Relaxed structures: P-1 Mg2V2O7(001) on P42/mnm TiO2(100)

2 cells of Mg2V2O7(001) on 4 of TiO2(100), with [010] along [01-1]; the film is strained by +4.6% and −0.7% in the plane and −1.5% along its normal. The learned potential PET-MAD placed the film on the substrate, for up to three pairs of terminations. DFT then relaxed up to 6 Å on each side of the interface, with the rest of the substrate held and the rest of the film rigid, and the same atoms of each slab alone.

The interface (16 Mg, 120 O, 32 Ti and 16 V atoms), relaxed in r2SCAN+rVV10:
184
Lattice="2.9574 4.5875 0 -8.8722 4.5875 0 0 0 51.2" pbc="T T F"
O -2.959 1.715 6.587
O -0.002 1.715 6.587
O -5.917 6.302 6.587
O -2.959 6.302 6.587
Ti -1.482 2.211 7.562
Ti -7.397 6.798 7.562
Ti -4.44 6.799 7.562
Ti -1.482 6.798 7.562
O -5.912 3.413 8.344
O -2.955 3.413 8.344
O 0.003 3.413 8.344
O -5.912 8 8.344
O -1.478 1.005 8.93
O -7.393 5.592 8.93
O -4.435 5.592 8.93
O -1.478 5.592 8.93
Ti -5.925 4.555 9.804
Ti -2.967 4.555 9.804
Ti -0.01 4.555 9.804
Ti -5.925 9.142 9.804
O -4.437 3.74 10.699
O -1.479 3.74 10.699
O 1.478 3.74 10.699
O -4.437 8.327 10.699
O 0.001 1.45 11.213
O -5.914 6.037 11.213
O -2.957 6.037 11.213
O 0 6.037 11.213
Ti -4.436 2.294 12.117
Ti -1.479 2.294 12.117
Ti 1.479 2.294 12.117
Ti -4.436 6.881 12.117
O -5.915 3.192 13.015
O -2.957 3.192 13.015
O 0 3.192 13.015
O -5.915 7.779 13.015
O -1.479 0.898 13.513
O -7.394 5.485 13.513
O -4.436 5.485 13.513
O -1.479 5.485 13.513
Ti 0 0 14.411
Ti -5.915 4.588 14.411
Ti -2.957 4.588 14.411
Ti 0 4.588 14.411
O -4.436 3.69 15.309
O -1.479 3.69 15.309
O 1.479 3.689 15.309
O -4.436 8.277 15.309
O 0 1.396 15.807
O -5.915 5.983 15.807
O -2.957 5.983 15.807
O 0 5.983 15.807
Ti -4.436 2.294 16.705
Ti -1.479 2.294 16.705
Ti 1.479 2.294 16.705
Ti -4.436 6.881 16.705
O -5.915 3.192 17.603
O -2.957 3.192 17.603
O 0 3.192 17.603
O -5.915 7.779 17.603
O -1.479 0.898 18.1
O -7.394 5.485 18.1
O -4.436 5.485 18.1
O -1.479 5.485 18.1
Ti 0 0 18.998
Ti -5.915 4.588 18.998
Ti -2.957 4.588 18.998
Ti 0 4.588 18.998
O -4.447 3.688 19.899
O -1.48 3.725 19.905
O 1.482 3.713 19.863
O -4.424 8.312 19.925
O -5.862 6.031 20.339
O -0.066 1.453 20.367
O -2.95 5.967 20.446
O -0.001 5.993 20.445
Ti 1.434 2.247 21.227
Ti -4.369 2.273 21.331
Ti -4.425 6.803 21.272
Ti -1.486 2.389 21.371
O -3.005 3.295 22.143
O -5.935 3.18 22.24
O 0.061 3.229 22.209
O -5.916 7.793 22.169
O -7.343 5.485 22.438
O -1.502 1.026 22.732
O -4.487 5.593 22.808
O -1.414 5.618 22.889
Ti 2.937 4.577 23.342
Ti -5.869 4.503 23.489
Ti -0.035 4.543 23.691
Ti -2.925 4.544 23.794
O -1.538 3.544 24.287
O -4.498 3.723 24.577
O 1.727 3.974 24.59
O -7.379 4.567 24.58
O -2.905 5.704 25.345
O -0.125 5.256 25.512
Mg -4.104 2.312 26.024
O 0.369 2.3 26.187
O -5.027 7.301 26.15
Mg -8.296 4.808 26.291
V 0.561 3.904 26.528
V -3.855 6.337 26.697
O -2.759 2.806 27.435
O 1.981 4.3 27.369
O -2.576 7.144 27.49
O -7.145 4.824 27.825
O -0.415 4.118 28.026
O -4.566 5.544 28.11
V -1.812 3.234 28.715
V -6.154 5.381 28.978
Mg 1.588 4.338 29.371
Mg -2.837 6.613 29.461
O -1.256 1.856 29.597
O -2.59 4.458 29.631
O -6.948 6.777 29.622
O -5.859 4.069 30.045
O -4.093 2.117 30.544
O -5.657 9.021 30.608
O 0.155 4.086 30.816
O -4.341 6.334 30.785
Mg 0.353 1.897 31.002
Mg -4.083 4.191 31.002
V -0.773 5.348 31.531
V -5.209 7.642 31.531
O -2.289 4.66 32.247
O -6.725 6.954 32.247
O -0.007 5.935 32.853
O -4.443 8.229 32.853
O -0.091 1.599 33
O -4.527 3.892 33
V 1.311 2.16 33.812
V -3.125 4.454 33.812
Mg -1.628 1.228 34.299
Mg -6.064 3.522 34.299
O 1.176 3.727 34.458
O -3.26 6.021 34.458
O -2.047 3.354 34.685
O -6.484 5.648 34.685
O 0.029 1.564 35.552
O -4.407 3.858 35.552
O -0.233 5.777 35.775
O -4.669 8.071 35.775
Mg -0.395 3.693 35.935
Mg -4.832 5.987 35.935
V -3.329 2.758 36.424
V -7.765 5.052 36.424
O -1.928 3.319 37.238
O -6.364 5.613 37.238
O 0.943 3.566 37.382
O -3.493 5.859 37.382
O -4.173 2.555 37.984
O -8.609 4.849 37.984
V 1.71 4.156 38.702
V -2.726 6.45 38.702
Mg -2.374 3.022 39.235
Mg -6.81 5.316 39.235
O 0.844 5.463 39.419
O -3.592 7.756 39.419
O -2.318 5.113 39.694
O -6.754 7.407 39.694
O -0.733 3.104 40.469
O -5.169 5.398 40.469
O -3.838 2.744 40.641
O -8.274 5.038 40.641
Mg -0.646 5.188 40.922
Mg -5.082 7.481 40.922
V -0.359 1.681 41.366
V -4.795 3.975 41.366
O 1.131 5.494 42.039
O -3.305 7.788 42.039
O 0.41 2.203 42.706
O -4.027 4.496 42.706
O -1.137 5.17 43.143
O -5.573 7.464 43.143
V 0.438 5.553 43.716
V -3.998 7.847 43.716
Mg -2.722 4.584 44.089
Mg -7.158 6.878 44.089
O -2.446 2.522 44.375
O -6.882 4.816 44.375
O 1.081 4.286 44.607
O -3.355 6.58 44.607

The strained slab of P-1 Mg2V2O7(001) alone (16 Mg, 56 O and 16 V atoms), relaxed in r2SCAN+rVV10:
88
Lattice="2.9574 4.5875 0 -8.8722 4.5875 0 0 0 33.6" pbc="T T F"
O -0.255 4.722 7.126
O -3.34 5.401 7.314
O -4.837 7.719 7.451
O 0.183 1.963 7.64
V 0.122 3.538 8.212
Mg -8.655 4.694 8.191
V -4.259 6.384 8.277
Mg -1.591 5.721 8.357
O 1.52 4.034 9.09
O -5.571 5.579 9.232
O -1.24 3.851 9.338
O -3.039 6.792 9.418
O -3.333 2.149 9.634
O -7.969 4.606 10.035
V -2.219 2.963 10.551
V -6.558 5.271 10.637
Mg 1.817 4.277 11.092
Mg -2.82 6.652 11.331
O -1.242 1.833 11.401
O -2.771 4.371 11.381
O -7.006 6.741 11.427
O -5.793 4.136 11.678
O -1.151 6.711 12.416
O -5.67 9.037 12.539
O 0.151 4.141 12.578
O -4.299 6.377 12.626
Mg 0.344 1.883 12.852
Mg -4.092 4.177 12.852
V -0.781 5.335 13.381
V -5.217 7.628 13.381
O -2.297 4.647 14.097
O -6.733 6.941 14.097
O -0.016 5.922 14.703
O -4.452 8.216 14.703
O -0.099 1.585 14.85
O -4.535 3.879 14.85
V 1.302 2.146 15.662
V -3.134 4.44 15.662
Mg -1.636 1.214 16.149
Mg -6.072 3.508 16.149
O 1.168 3.714 16.308
O -3.268 6.007 16.308
O -2.056 3.341 16.535
O -6.492 5.634 16.535
O 0.021 1.551 17.402
O -4.415 3.845 17.402
O -0.242 5.764 17.625
O -4.678 8.058 17.625
Mg -0.404 3.68 17.785
Mg -4.84 5.973 17.785
V -3.338 2.745 18.274
V -7.774 5.038 18.274
O -1.937 3.306 19.088
O -6.373 5.599 19.088
O 0.934 3.552 19.232
O -3.502 5.846 19.232
O -4.181 2.541 19.834
O -8.617 4.835 19.834
V 1.701 4.143 20.552
V -2.735 6.436 20.552
Mg -2.382 3.008 21.085
Mg -6.818 5.302 21.085
O 0.835 5.449 21.269
O -3.601 7.743 21.269
O -2.327 5.1 21.544
O -6.763 7.393 21.544
O -0.742 3.091 22.319
O -5.178 5.384 22.319
O -3.847 2.73 22.491
O -8.283 5.024 22.491
Mg -0.654 5.174 22.772
Mg -5.09 7.468 22.772
V -0.367 1.667 23.216
V -4.803 3.961 23.216
O 1.122 5.481 23.889
O -3.314 7.774 23.889
O 0.401 2.189 24.556
O -4.035 4.483 24.556
O -1.145 5.157 24.993
O -5.582 7.451 24.993
V 0.429 5.54 25.566
V -4.007 7.833 25.566
Mg -2.73 4.571 25.939
Mg -7.167 6.865 25.939
O -2.454 2.508 26.225
O -6.89 4.802 26.225
O 1.073 4.272 26.456
O -3.363 6.566 26.456
